Relaxed point defects in SiNAlC (P3m1)

Each is one defect in a periodic cell, named by the atoms that it adds and removes. Nearby atoms may have rearranged, and its site needn't be the most stable one. Unless it was free, the lattice is the bulk crystal's, which may come from another functional.

One interstitial N atom (Al16C16N17Si16, charge -3), relaxed in r2SCAN:
65
Lattice="7.7271 2.6767 -5.0218 -1.5454 8.0302 -5.0218 7.7271 2.6767 5.0218" pbc="T T T"
N 6.186 10.702 -8.896
N 4.333 9.655 -8.175
Al 6.179 9.082 -7.726
C 6.181 8.943 -5.659
C 7.735 6.24 -5.624
C 4.638 6.255 -5.624
C 3.068 8.9 -5.566
C 9.308 8.903 -5.575
C 10.828 11.597 -5.624
Si 6.204 7.151 -5.09
Si 4.633 9.815 -5.089
Si 7.73 9.813 -5.094
Si 3.082 7.119 -5.032
Si 9.267 7.122 -5.045
Si 10.829 9.829 -5.045
Si 7.723 4.363 -4.914
Si -0.097 7.196 -4.898
Si 12.449 12.547 -4.91
N 4.677 4.438 -3.266
N 12.347 7.149 -3.27
N 6.176 7.219 -3.278
N 4.607 9.839 -3.27
N 7.709 9.825 -3.265
N 1.618 4.395 -3.229
N 10.783 4.449 -3.247
N 7.716 4.801 -3.156
N 0.304 6.964 -3.152
N 3.185 7.109 -3.228
N 9.297 7.187 -3.237
N 10.787 9.769 -3.237
N 13.903 9.853 -3.247
Al 6.324 3.485 -2.716
Al 9.134 3.49 -2.707
Al 3.153 3.508 -2.61
Al 4.72 6.223 -2.609
Al 10.798 6.232 -2.602
Al 3.071 8.907 -2.592
Al 9.253 8.933 -2.569
Al 12.365 8.948 -2.603
Al 6.145 8.961 -2.6
Al 1.723 6.144 -2.521
Al 7.727 6.438 -2.526
Al 10.649 11.502 -2.525
C 1.588 0.92 -0.644
C 3.108 3.563 -0.596
C 6.192 3.564 -0.639
C 9.255 3.559 -0.638
C 4.65 6.235 -0.596
C 10.812 6.241 -0.602
C 13.863 6.274 -0.65
C 6.18 8.873 -0.643
C 9.263 8.928 -0.58
C 7.735 6.276 -0.544
Si 10.818 4.436 -0.069
Si 4.65 4.454 -0.056
Si 7.726 4.464 -0.068
Si 12.369 7.136 -0.057
Si 3.078 1.776 -0.025
Si 6.183 7.154 -0.026
Si 9.285 7.156 -0.011
N 10.744 4.426 1.743
N 7.691 4.476 1.751
Al 6.153 3.586 2.418
Al 9.219 3.582 2.421
Al 7.731 6.272 2.429

One interstitial N atom (Al16C16N17Si16, charge +4, atomic moments summing to 0.6 μB), loosely relaxed in r2SCAN:
65
Lattice="7.7271 2.6767 -5.0218 -1.5454 8.0302 -5.0218 7.7271 2.6767 5.0218" pbc="T T T"
N 7.746 9.829 -8.255
N 4.55 9.837 -8.163
Al 6.188 8.951 -7.576
C 4.684 6.225 -5.606
C 7.745 6.231 -5.605
C 3.119 8.919 -5.553
C 6.191 8.915 -5.563
C 9.271 8.921 -5.586
C 10.653 11.572 -5.604
Si 7.921 4.515 -4.993
Si 6.22 7.114 -5.033
Si 0.267 7.237 -4.983
Si 3.146 7.159 -4.993
Si 9.289 7.154 -5.013
Si 4.641 9.827 -5.049
Si 7.744 9.83 -5.048
Si 10.79 9.805 -4.995
Si 4.382 4.583 -4.926
Si 11.782 12.611 -4.764
N 1.556 4.474 -3.215
N 4.635 4.471 -3.217
N 7.728 4.459 -3.237
N 10.827 4.485 -3.207
N 3.111 7.143 -3.207
N 6.196 7.114 -3.226
N 9.278 7.143 -3.217
N 12.379 7.158 -3.194
N 4.631 9.808 -3.242
N 7.765 9.846 -3.23
N 10.821 9.827 -3.207
N 13.913 9.87 -3.235
Al 6.216 8.923 -2.885
Al 9.287 3.587 -2.559
Al 7.748 6.256 -2.568
Al 10.823 6.264 -2.577
Al 3.083 8.932 -2.583
Al 9.289 8.919 -2.577
Al 12.368 8.945 -2.587
Al 3.068 3.564 -2.53
Al 6.188 3.619 -2.511
Al 1.568 6.244 -2.546
Al 4.645 6.282 -2.539
Al 10.745 11.561 -2.475
C 14.386 5.905 -0.688
C 1.666 0.927 -0.576
C 9.213 3.573 -0.58
C 10.797 6.225 -0.569
C 4.635 6.302 -0.556
C 7.731 6.272 -0.573
C 9.371 8.915 -0.573
C 6.435 9.006 -0.633
N 5.544 9.968 -0.65
C 3.11 3.603 -0.55
C 6.172 3.599 -0.536
Si 3.171 1.838 0.031
Si 10.692 4.448 0.006
Si 4.641 4.495 0.011
Si 7.718 4.482 -0.008
Si 6.2 7.103 0.014
Si 9.261 7.157 0.021
N 7.749 4.492 1.796
N 10.816 4.477 1.8
Al 6.213 3.572 2.269
Al 9.285 3.591 2.447
Al 7.74 6.27 2.442

One interstitial N atom (Al16C16N17Si16, charge -2, atomic moments summing to 0.8 μB), loosely relaxed in r2SCAN:
65
Lattice="7.7271 2.6767 -5.0218 -1.5454 8.0302 -5.0218 7.7271 2.6767 5.0218" pbc="T T T"
N 4.359 9.557 -8.277
Al 6.21 9.039 -7.697
C 7.737 6.262 -5.654
C 6.178 8.94 -5.652
C 10.81 11.586 -5.656
C 4.649 6.249 -5.625
C 3.068 8.904 -5.577
C 9.295 8.911 -5.596
Si 9.271 7.134 -5.052
Si 6.203 7.156 -5.087
Si 4.633 9.819 -5.083
Si 7.724 9.817 -5.086
Si 10.822 9.823 -5.053
Si 7.716 4.461 -4.969
Si 0.012 7.127 -4.98
Si 3.102 7.119 -5.042
Si 12.368 12.499 -4.977
N 7.556 2.711 -3.521
N 4.664 4.45 -3.259
N 12.351 7.146 -3.258
N 6.188 7.211 -3.265
N 9.309 7.194 -3.25
N 4.613 9.837 -3.265
N 7.713 9.824 -3.258
N 13.914 9.839 -3.251
N 1.614 4.406 -3.242
N 10.792 4.446 -3.246
N 7.81 4.822 -3.241
N 0.292 6.984 -3.234
N 3.18 7.111 -3.244
N 10.79 9.764 -3.249
Al 9.159 3.489 -2.675
Al 3.138 3.513 -2.606
Al 6.249 3.563 -2.644
Al 4.71 6.239 -2.605
Al 10.801 6.23 -2.604
Al 3.069 8.906 -2.615
Al 9.265 8.93 -2.6
Al 12.37 8.947 -2.606
Al 6.152 8.964 -2.591
Al 1.701 6.163 -2.548
Al 7.749 6.429 -2.538
Al 10.667 11.495 -2.53
C 1.543 0.888 -0.585
C 3.099 3.558 -0.596
C 6.175 3.575 -0.622
C 9.254 3.562 -0.629
C 4.649 6.244 -0.595
C 10.822 6.234 -0.6
C 7.736 6.274 -0.559
C 13.889 6.258 -0.618
C 6.187 8.916 -0.599
C 9.296 8.91 -0.615
Si 10.813 4.433 -0.064
Si 7.724 4.464 -0.059
Si 12.373 7.133 -0.053
Si 3.071 1.773 -0.013
Si 4.637 4.46 -0.04
Si 9.295 7.14 -0.021
Si 6.185 7.157 -0.021
N 10.755 4.422 1.76
N 7.698 4.472 1.758
Al 6.158 3.584 2.425
Al 9.219 3.573 2.438
Al 7.736 6.273 2.409

One interstitial C atom (Al16C17N16Si16, charge +4), relaxed in r2SCAN:
65
Lattice="7.7271 2.6767 -5.0218 -1.5454 8.0302 -5.0218 7.7271 2.6767 5.0218" pbc="T T T"
N 4.608 9.81 -8.272
N 7.737 9.81 -8.269
Al 6.176 8.933 -7.749
C 6.191 10.7 -5.769
C 4.636 6.265 -5.61
C 7.741 6.277 -5.602
C 3.048 8.894 -5.612
C 9.332 8.89 -5.61
C 6.185 9.2 -5.649
C 10.8 11.573 -5.602
Si 7.716 4.472 -5.054
Si 12.351 12.497 -5.054
Si 6.187 7.035 -5.008
Si 3.072 7.123 -5.026
Si 9.305 7.122 -5.026
Si 10.85 9.795 -5.025
Si 4.479 9.724 -4.931
Si 7.898 9.717 -4.924
N 12.393 7.122 -3.26
N 6.185 7.174 -3.259
N 1.548 4.461 -3.232
N 4.626 4.469 -3.234
N 7.718 4.489 -3.25
N 10.82 4.456 -3.226
N 3.093 7.137 -3.232
N 9.296 7.134 -3.235
N 4.617 9.804 -3.202
N 7.753 9.801 -3.197
N 10.835 9.798 -3.235
N 13.916 9.816 -3.227
Al 6.178 3.572 -2.722
Al 9.261 3.569 -2.726
Al 3.083 3.574 -2.595
Al 1.553 6.242 -2.601
Al 10.822 6.231 -2.587
Al 4.63 6.252 -2.595
Al 7.746 6.263 -2.596
Al 3.061 8.895 -2.559
Al 12.379 8.928 -2.587
Al 10.814 11.576 -2.595
Al 6.183 8.924 -2.546
Al 9.317 8.898 -2.542
C 1.537 0.903 -0.565
C 6.44 3.42 -0.636
C 9.031 3.425 -0.63
C 3.124 3.542 -0.594
C 4.677 6.231 -0.595
C 10.803 6.238 -0.589
C 7.731 6.298 -0.59
C 13.899 6.252 -0.57
C 6.17 8.925 -0.566
C 9.275 8.921 -0.569
Si 3.075 1.772 -0.013
Si 4.548 4.512 0.012
Si 10.917 4.512 0.017
Si 12.363 7.14 -0.02
Si 6.186 7.158 -0.013
Si 9.277 7.162 -0.004
Si 7.732 9.813 -0.033
Si 7.728 4.643 0.089
N 10.79 4.442 1.763
N 7.727 4.484 1.819
Al 6.183 3.569 2.472
Al 9.273 3.569 2.477
Al 7.737 6.286 2.463

One interstitial C atom (Al16C17N16Si16, charge -2), loosely relaxed in r2SCAN:
65
Lattice="7.7271 2.6767 -5.0218 -1.5454 8.0302 -5.0218 7.7271 2.6767 5.0218" pbc="T T T"
N 7.682 9.808 -8.33
N 4.626 9.847 -8.247
Al 6.17 8.959 -7.59
C 8.29 11.068 -5.849
C 7.724 6.244 -5.616
C 4.645 6.277 -5.595
C 9.352 8.758 -5.566
C 3.114 8.927 -5.64
C 6.177 8.9 -5.586
C 10.896 11.653 -5.583
Si 7.716 4.463 -5.081
Si 4.661 4.515 -5.035
Si 9.306 7.045 -5.029
Si 6.181 7.129 -5.026
Si 3.096 7.158 -5.048
Si 7.804 9.629 -5.036
Si 4.644 9.83 -5.042
Si 10.784 9.839 -5.049
Si 12.382 12.551 -5.045
N 7.693 4.433 -3.308
N 10.852 4.478 -3.303
N 1.525 4.507 -3.228
N 4.64 4.487 -3.221
N 6.193 7.115 -3.222
N 9.264 7.091 -3.216
N 12.318 7.149 -3.235
N 3.079 7.155 -3.23
N 4.618 9.816 -3.241
N 7.707 9.778 -3.234
N 10.79 9.826 -3.236
N 13.857 9.856 -3.214
Al 3.068 3.583 -2.633
Al 6.181 3.591 -2.576
Al 9.304 3.591 -2.616
Al 4.627 6.263 -2.567
Al 6.158 8.906 -2.587
Al 9.265 8.897 -2.591
Al 12.332 8.934 -2.576
Al 10.791 11.617 -2.627
Al 7.765 6.161 -2.505
Al 10.781 6.205 -2.52
Al 1.496 6.331 -2.522
Al 3.049 8.926 -2.541
C 9.091 4.366 -0.831
C 1.55 0.9 -0.629
C 3.106 3.529 -0.624
C 6.149 3.599 -0.569
C 4.619 6.272 -0.566
C 13.902 6.282 -0.606
C 9.288 8.949 -0.6
C 6.162 8.99 -0.601
C 10.884 6.339 -0.548
C 7.621 6.435 -0.535
Si 3.117 1.775 -0.061
Si 10.787 4.475 -0.09
Si 7.725 9.819 -0.058
Si 4.595 4.473 -0.021
Si 7.595 4.658 -0.015
Si 6.115 7.245 -0.004
Si 9.269 7.165 -0.014
N 10.777 4.464 1.738
N 7.674 4.491 1.785
Al 6.141 3.576 2.425
Al 9.245 3.568 2.378
Al 7.706 6.289 2.428

One interstitial C atom (Al16C17N16Si16, charge -4), loosely relaxed in r2SCAN:
65
Lattice="7.7271 2.6767 -5.0218 -1.5454 8.0302 -5.0218 7.7271 2.6767 5.0218" pbc="T T T"
N 4.637 9.785 -8.346
Al 6.202 9.053 -7.444
C 7.728 6.171 -5.655
C 10.886 11.639 -5.656
C 4.626 6.188 -5.593
C 3.13 8.939 -5.618
C 9.224 8.953 -5.646
C 6.187 8.6 -5.446
Si 4.775 9.899 -5.183
Si 7.582 9.901 -5.195
Si 7.77 4.417 -5.096
Si 3.123 7.143 -5.065
Si 9.187 7.158 -5.072
Si 10.76 9.882 -5.072
Si 12.424 12.481 -5.095
Si 6.183 6.946 -4.986
N 1.566 4.45 -3.251
N 7.757 4.477 -3.325
N 0.056 7.108 -3.327
N 3.113 7.129 -3.251
N 9.226 7.148 -3.252
N 4.648 9.827 -3.286
N 7.71 9.827 -3.298
N 10.787 9.853 -3.252
N 4.687 4.435 -3.226
N 10.791 4.454 -3.246
N 6.177 7.026 -3.179
N 12.247 7.207 -3.163
N 13.904 9.846 -3.246
Al 6.184 8.894 -2.711
Al 1.545 6.248 -2.617
Al 7.73 6.193 -2.574
Al 10.766 6.23 -2.562
Al 3.101 8.949 -2.644
Al 9.237 8.945 -2.639
Al 12.353 8.979 -2.562
Al 10.866 11.626 -2.574
Al 3.134 3.598 -2.545
Al 4.635 6.199 -2.545
Al 6.316 3.493 -2.416
Al 9.171 3.489 -2.421
C 7.726 2.68 -1.249
C 1.586 0.864 -0.662
C 6.228 8.906 -0.661
C 2.994 3.6 -0.56
C 7.735 6.207 -0.596
C 13.932 6.235 -0.646
C 4.564 6.317 -0.56
C 10.864 6.287 -0.572
C 9.31 8.904 -0.63
C 5.884 3.74 -0.414
C 9.558 3.729 -0.421
Si 7.725 4.301 -0.164
Si 7.765 9.795 -0.078
Si 3.096 1.788 -0.031
Si 10.988 4.559 0.036
Si 6.183 7.136 -0.032
Si 9.286 7.112 -0.043
Si 12.399 7.119 -0.013
Si 4.454 4.569 0.063
N 7.725 4.45 1.733
N 10.915 4.525 1.843
Al 6.156 3.587 2.321
Al 9.3 3.585 2.309
Al 7.711 6.227 2.379

One interstitial C atom (Al16C17N16Si16, charge +1, atomic moments summing to 0.5 μB), loosely relaxed in r2SCAN:
65
Lattice="7.7271 2.6767 -5.0218 -1.5454 8.0302 -5.0218 7.7271 2.6767 5.0218" pbc="T T T"
N 7.733 9.807 -8.277
N 4.652 9.821 -8.244
Al 6.192 8.929 -7.594
C 4.638 6.249 -5.598
C 7.717 6.257 -5.597
C 3.102 8.899 -5.645
C 6.152 8.88 -5.588
C 9.258 8.934 -5.575
C 10.925 11.595 -5.601
Si 7.7 4.48 -5.072
Si 4.665 4.497 -5.031
Si 3.089 7.126 -5.041
Si 6.162 7.11 -5.028
Si 9.263 7.124 -5.038
Si 4.614 9.797 -5.036
Si 10.824 9.816 -5.026
Si 12.429 12.495 -5.023
Si 7.679 9.618 -4.903
N 7.699 4.468 -3.268
N 1.532 4.463 -3.227
N 4.638 4.464 -3.233
N 3.086 7.139 -3.228
N 6.176 7.122 -3.221
N 9.271 7.112 -3.226
N 12.349 7.148 -3.24
N 4.652 9.809 -3.234
N 10.814 9.805 -3.231
N 13.903 9.824 -3.225
N 7.73 9.757 -3.143
Al 9.338 3.628 -2.998
Al 3.082 3.579 -2.613
Al 6.176 3.572 -2.582
Al 4.627 6.241 -2.572
Al 7.725 6.224 -2.567
Al 10.824 6.239 -2.583
Al 1.539 6.258 -2.569
Al 3.106 8.921 -2.593
Al 12.364 8.924 -2.576
Al 10.834 11.583 -2.603
Al 6.159 8.889 -2.544
Al 9.301 8.886 -2.549
C 9.708 3.899 -1.102
C 3.058 3.582 -0.629
C 6.077 3.553 -0.58
C 4.627 6.245 -0.573
C 7.712 6.219 -0.557
C 13.91 6.239 -0.577
C 10.866 6.303 -0.574
C 6.209 8.912 -0.568
C 9.288 8.893 -0.572
C 1.556 0.895 -0.547
C 8.836 3.331 -0.31
Si 3.145 1.809 -0.097
Si 4.571 4.467 -0.025
Si 11.052 4.567 -0.044
Si 6.168 7.143 -0.004
Si 9.275 7.119 -0.001
Si 7.751 9.779 -0.041
Si 7.485 4.503 0.082
N 3.205 1.839 1.667
N 10.811 4.444 1.729
N 7.684 4.472 1.849
Al 9.263 3.554 2.446
Al 6.139 3.551 2.462
Al 7.714 6.271 2.464

One interstitial C atom (Al16C17N16Si16, charge +3, atomic moments summing to 0.5 μB), loosely relaxed in r2SCAN:
65
Lattice="7.7271 2.6767 -5.0218 -1.5454 8.0302 -5.0218 7.7271 2.6767 5.0218" pbc="T T T"
N 4.606 9.807 -8.271
N 7.743 9.807 -8.268
Al 6.177 8.944 -7.703
C 6.186 10.705 -5.949
C 4.642 6.266 -5.608
C 7.739 6.28 -5.602
C 3.063 8.901 -5.604
C 9.315 8.899 -5.603
C 6.183 9.139 -5.644
C 10.795 11.573 -5.602
Si 7.716 4.477 -5.048
Si 3.078 7.124 -5.028
Si 6.189 7.089 -5.022
Si 9.306 7.126 -5.028
Si 10.846 9.793 -5.028
Si 12.345 12.495 -5.048
Si 4.512 9.741 -4.932
Si 7.862 9.738 -4.927
N 12.391 7.123 -3.255
N 6.186 7.171 -3.254
N 1.552 4.459 -3.23
N 4.632 4.464 -3.236
N 7.719 4.492 -3.25
N 10.817 4.455 -3.229
N 3.096 7.135 -3.23
N 9.293 7.135 -3.234
N 4.622 9.808 -3.198
N 7.744 9.806 -3.194
N 10.831 9.8 -3.234
N 13.915 9.821 -3.229
Al 6.189 3.566 -2.682
Al 9.252 3.564 -2.682
Al 3.091 3.569 -2.595
Al 1.553 6.242 -2.596
Al 4.637 6.247 -2.595
Al 10.823 6.232 -2.588
Al 7.741 6.26 -2.594
Al 3.059 8.897 -2.561
Al 12.379 8.927 -2.588
Al 10.814 11.581 -2.594
Al 6.181 8.92 -2.544
Al 9.311 8.901 -2.548
C 1.537 0.903 -0.566
C 3.129 3.546 -0.591
C 6.38 3.456 -0.625
C 9.086 3.461 -0.622
C 4.676 6.226 -0.591
C 10.804 6.233 -0.586
C 7.732 6.282 -0.582
C 13.902 6.25 -0.571
C 6.169 8.926 -0.566
C 9.275 8.922 -0.573
Si 3.079 1.774 -0.011
Si 4.603 4.482 -0.003
Si 10.865 4.481 0
Si 12.365 7.138 -0.017
Si 6.186 7.156 -0.01
Si 9.279 7.157 -0.006
Si 7.73 9.814 -0.025
Si 7.729 4.608 0.09
N 10.792 4.442 1.768
N 7.727 4.479 1.824
Al 6.179 3.571 2.474
Al 9.274 3.572 2.478
Al 7.734 6.287 2.461

One interstitial C atom (Al16C17N16Si16, charge -1, atomic moments summing to 0.5 μB), loosely relaxed in r2SCAN:
65
Lattice="7.7271 2.6767 -5.0218 -1.5454 8.0302 -5.0218 7.7271 2.6767 5.0218" pbc="T T T"
N 4.618 9.844 -8.251
N 7.683 9.807 -8.326
Al 6.168 8.957 -7.598
C 8.238 11.07 -5.879
C 7.725 6.243 -5.612
C 4.639 6.274 -5.595
C 9.351 8.766 -5.565
C 3.119 8.928 -5.637
C 6.188 8.909 -5.592
C 10.861 11.629 -5.588
Si 7.707 4.464 -5.077
Si 4.649 4.512 -5.033
Si 9.305 7.048 -5.028
Si 6.182 7.13 -5.03
Si 3.091 7.159 -5.044
Si 7.811 9.607 -5.01
Si 4.652 9.835 -5.042
Si 10.802 9.813 -5.042
Si 12.367 12.54 -5.042
N 7.692 4.443 -3.301
N 10.86 4.487 -3.304
N 1.525 4.506 -3.228
N 4.632 4.482 -3.225
N 6.189 7.123 -3.226
N 9.267 7.096 -3.217
N 3.078 7.156 -3.23
N 12.326 7.151 -3.237
N 4.625 9.821 -3.241
N 7.717 9.786 -3.225
N 10.795 9.823 -3.235
N 13.862 9.854 -3.216
Al 9.314 3.601 -2.675
Al 3.066 3.59 -2.617
Al 6.178 3.591 -2.582
Al 4.626 6.262 -2.574
Al 3.058 8.928 -2.561
Al 6.159 8.91 -2.586
Al 9.273 8.897 -2.583
Al 12.339 8.934 -2.575
Al 10.798 11.611 -2.615
Al 7.753 6.185 -2.523
Al 10.79 6.217 -2.54
Al 1.501 6.323 -2.531
C 9.092 4.3 -0.844
C 1.548 0.905 -0.615
C 3.11 3.533 -0.619
C 6.167 3.605 -0.574
C 4.626 6.267 -0.573
C 10.853 6.331 -0.554
C 13.888 6.272 -0.602
C 6.15 8.983 -0.601
C 9.278 8.954 -0.597
C 7.63 6.42 -0.54
Si 3.124 1.778 -0.062
Si 10.837 4.517 -0.066
Si 7.714 9.823 -0.056
Si 4.606 4.473 -0.023
Si 7.595 4.663 0.011
Si 6.118 7.235 -0.004
Si 9.255 7.185 -0.009
N 10.778 4.465 1.737
N 7.684 4.495 1.796
Al 6.143 3.577 2.429
Al 9.246 3.57 2.401
Al 7.706 6.293 2.439

One interstitial Al atom (Al17C16N16Si16, charge +3), loosely relaxed in r2SCAN:
65
Lattice="7.7271 2.6767 -5.0218 -1.5454 8.0302 -5.0218 7.7271 2.6767 5.0218" pbc="T T T"
N 4.674 9.839 -8.189
N 7.674 9.842 -8.177
Al 6.175 8.722 -7.799
Al 6.203 10.71 -6.527
C 7.733 6.239 -5.558
C 4.626 6.264 -5.604
C 3.09 8.911 -5.599
C 9.302 8.905 -5.57
C 6.193 8.958 -5.634
C 10.828 11.597 -5.558
Si 7.72 4.457 -5.026
Si -0.004 7.138 -5.021
Si 3.076 7.14 -5.019
Si 6.178 7.123 -5.04
Si 9.294 7.125 -5.015
Si 10.839 9.802 -5.015
Si 12.364 12.499 -5.025
Si 4.568 9.763 -4.946
Si 7.825 9.763 -4.935
N 4.522 4.529 -3.263
N 10.938 4.525 -3.256
N 12.395 7.12 -3.253
N 13.913 9.681 -3.255
N 7.721 4.413 -3.164
N 1.504 4.472 -3.213
N 9.284 7.128 -3.214
N 3.061 7.17 -3.214
N 6.18 7.153 -3.236
N 4.666 9.808 -3.188
N 7.744 9.806 -3.178
N 10.832 9.808 -3.215
Al 6.007 3.664 -2.768
Al 9.441 3.67 -2.801
Al 3.037 3.577 -2.585
Al 4.602 6.29 -2.585
Al 7.733 6.256 -2.568
Al 10.844 6.276 -2.576
Al 12.35 8.885 -2.576
Al 10.812 11.588 -2.569
Al 1.546 6.246 -2.544
Al 3.124 8.925 -2.532
Al 6.201 8.91 -2.526
Al 9.299 8.908 -2.537
C 6.229 3.547 -0.613
C 9.253 3.549 -0.61
C 3.103 3.569 -0.596
C 4.643 6.236 -0.595
C 10.797 6.246 -0.583
C 7.736 6.258 -0.577
C 1.559 0.902 -0.506
C 13.891 6.256 -0.525
C 6.18 8.909 -0.512
C 9.26 8.93 -0.537
Si 3.135 1.811 -0.039
Si 4.632 4.464 -0.035
Si 10.832 4.473 -0.016
Si 6.18 7.094 -0.037
Si 9.264 7.151 0.005
Si 12.314 7.166 -0.042
Si 7.742 4.555 0.081
N 7.747 4.441 1.838
N 10.806 4.457 1.788
Al 6.183 3.568 2.481
Al 9.295 3.56 2.497
Al 7.742 6.219 2.49

One interstitial Al atom (Al17C16N16Si16, charge +2, atomic moments summing to 0.5 μB), loosely relaxed in r2SCAN:
65
Lattice="7.7271 2.6767 -5.0218 -1.5454 8.0302 -5.0218 7.7271 2.6767 5.0218" pbc="T T T"
N 4.574 9.785 -8.292
N 7.788 9.78 -8.288
Al 6.18 8.881 -7.798
Al 6.185 10.706 -6.261
C 4.641 6.256 -5.6
C 7.735 6.272 -5.597
C 3.067 8.9 -5.593
C 6.186 8.934 -5.568
C 9.315 8.899 -5.583
C 10.8 11.58 -5.598
Si 7.721 4.488 -5.064
Si 12.338 12.484 -5.064
Si 3.088 7.121 -5.025
Si 6.184 7.122 -5.027
Si 9.295 7.12 -5.023
Si 10.846 9.805 -5.024
Si 4.519 9.744 -4.907
Si 7.857 9.74 -4.905
N 7.723 4.531 -3.271
N 1.547 4.456 -3.223
N 4.6 4.483 -3.248
N 10.851 4.479 -3.244
N 3.097 7.14 -3.223
N 9.288 7.135 -3.224
N 12.371 7.135 -3.23
N 6.182 7.153 -3.226
N 4.624 9.807 -3.167
N 7.749 9.803 -3.165
N 10.829 9.804 -3.224
N 13.911 9.779 -3.244
Al 6.138 3.595 -2.768
Al 9.308 3.593 -2.777
Al 3.084 3.567 -2.581
Al 1.573 6.231 -2.57
Al 10.826 6.247 -2.574
Al 4.635 6.253 -2.581
Al 7.735 6.272 -2.578
Al 12.367 8.916 -2.574
Al 10.8 11.58 -2.578
Al 3.068 8.9 -2.546
Al 6.184 8.911 -2.537
Al 9.315 8.899 -2.548
C 3.106 3.561 -0.584
C 4.652 6.237 -0.585
C 10.812 6.238 -0.578
C 7.735 6.279 -0.571
C 13.899 6.252 -0.553
C 9.291 8.913 -0.579
C 1.545 0.896 -0.549
C 6.192 3.564 -0.548
C 9.266 3.562 -0.547
C 6.179 8.922 -0.549
Si 3.095 1.793 -0.025
Si 4.621 4.471 -0.009
Si 10.835 4.469 -0.005
Si 6.177 7.131 -0.025
Si 9.287 7.151 -0.003
Si 12.342 7.152 -0.03
Si 7.752 9.801 -0.04
Si 7.73 4.599 0.114
N 10.805 4.455 1.796
N 7.728 4.477 1.854
Al 6.166 3.579 2.481
Al 9.284 3.574 2.484
Al 7.736 6.278 2.476

One interstitial Si atom (Al16C16N16Si17, charge +4), loosely relaxed in r2SCAN:
65
Lattice="7.7271 2.6767 -5.0218 -1.5454 8.0302 -5.0218 7.7271 2.6767 5.0218" pbc="T T T"
N 4.622 9.819 -8.284
N 7.72 9.819 -8.272
Al 6.171 8.831 -7.894
Si 6.203 10.699 -6.24
C 6.184 8.995 -5.65
C 4.631 6.262 -5.65
C 7.735 6.261 -5.615
C 3.072 8.904 -5.642
C 9.312 8.903 -5.621
C 10.809 11.586 -5.617
Si 7.717 4.475 -5.098
Si 3.08 7.129 -5.058
Si 6.178 7.095 -5.075
Si 9.3 7.123 -5.059
Si 10.848 9.801 -5.059
Si 12.346 12.494 -5.095
Si 4.504 9.732 -4.934
Si 7.876 9.729 -4.925
N 1.527 4.468 -3.26
N 4.569 4.501 -3.292
N 7.715 4.473 -3.263
N 10.883 4.496 -3.286
N 9.291 7.133 -3.263
N 12.396 7.12 -3.307
N 3.076 7.153 -3.26
N 6.181 7.169 -3.288
N 13.913 9.746 -3.283
N 10.833 9.804 -3.263
N 4.637 9.806 -3.207
N 7.75 9.803 -3.201
Al 6.091 3.621 -2.856
Al 9.349 3.626 -2.889
Al 3.06 3.573 -2.631
Al 1.558 6.24 -2.604
Al 4.617 6.272 -2.631
Al 7.737 6.272 -2.622
Al 10.837 6.259 -2.623
Al 3.081 8.903 -2.575
Al 6.19 8.911 -2.561
Al 9.319 8.898 -2.571
Al 12.362 8.901 -2.623
Al 10.801 11.58 -2.623
C 1.55 0.902 -0.564
C 6.265 3.522 -0.638
C 9.213 3.531 -0.628
C 3.11 3.562 -0.637
C 4.656 6.236 -0.637
C 10.801 6.244 -0.628
C 7.735 6.274 -0.619
C 13.893 6.255 -0.579
C 6.176 8.917 -0.565
C 9.273 8.925 -0.589
Si 3.11 1.804 -0.072
Si 4.608 4.479 -0.075
Si 10.852 4.487 -0.057
Si 6.178 7.116 -0.069
Si 12.328 7.159 -0.077
Si 7.735 9.81 -0.07
Si 9.277 7.156 -0.036
Si 7.735 4.62 0.089
N 10.792 4.449 1.732
N 7.735 4.468 1.814
Al 6.173 3.576 2.448
Al 7.74 6.266 2.448
Al 9.288 3.571 2.459

One interstitial Si atom (Al16C16N16Si17, charge +3, atomic moments summing to 0.5 μB), loosely relaxed in r2SCAN:
65
Lattice="7.7271 2.6767 -5.0218 -1.5454 8.0302 -5.0218 7.7271 2.6767 5.0218" pbc="T T T"
N 4.582 9.795 -8.325
N 7.771 9.79 -8.32
Al 6.176 8.89 -7.865
Si 6.188 10.706 -6.234
C 4.639 6.261 -5.645
C 7.736 6.277 -5.634
C 3.069 8.903 -5.636
C 9.311 8.902 -5.626
C 6.184 8.983 -5.621
C 10.797 11.579 -5.634
Si 7.717 4.49 -5.106
Si 3.085 7.122 -5.063
Si 6.182 7.111 -5.072
Si 9.3 7.122 -5.063
Si 10.847 9.801 -5.063
Si 12.335 12.487 -5.105
Si 4.504 9.737 -4.93
Si 7.871 9.733 -4.925
N 1.544 4.46 -3.264
N 4.599 4.484 -3.286
N 7.718 4.52 -3.303
N 10.849 4.477 -3.281
N 3.093 7.142 -3.265
N 9.29 7.135 -3.266
N 12.383 7.128 -3.288
N 6.182 7.166 -3.281
N 10.83 9.803 -3.266
N 13.912 9.782 -3.281
N 4.624 9.807 -3.204
N 7.749 9.804 -3.2
Al 6.141 3.593 -2.831
Al 9.298 3.592 -2.847
Al 3.08 3.568 -2.627
Al 1.568 6.234 -2.615
Al 10.828 6.247 -2.62
Al 4.633 6.258 -2.627
Al 7.736 6.274 -2.624
Al 3.063 8.897 -2.583
Al 6.183 8.911 -2.568
Al 9.32 8.896 -2.581
Al 12.368 8.915 -2.62
Al 10.799 11.579 -2.624
C 1.543 0.899 -0.582
C 6.238 3.539 -0.603
C 9.223 3.54 -0.599
C 3.112 3.558 -0.63
C 4.658 6.235 -0.63
C 10.807 6.238 -0.623
C 7.734 6.277 -0.615
C 13.898 6.253 -0.59
C 6.176 8.923 -0.583
C 9.286 8.916 -0.612
Si 3.095 1.794 -0.064
Si 4.613 4.476 -0.058
Si 10.843 4.476 -0.05
Si 6.177 7.133 -0.064
Si 12.341 7.152 -0.07
Si 7.748 9.804 -0.081
Si 9.285 7.154 -0.041
Si 7.73 4.618 0.093
N 10.795 4.449 1.741
N 7.728 4.478 1.819
Al 6.166 3.579 2.448
Al 7.737 6.285 2.439
Al 9.284 3.575 2.454
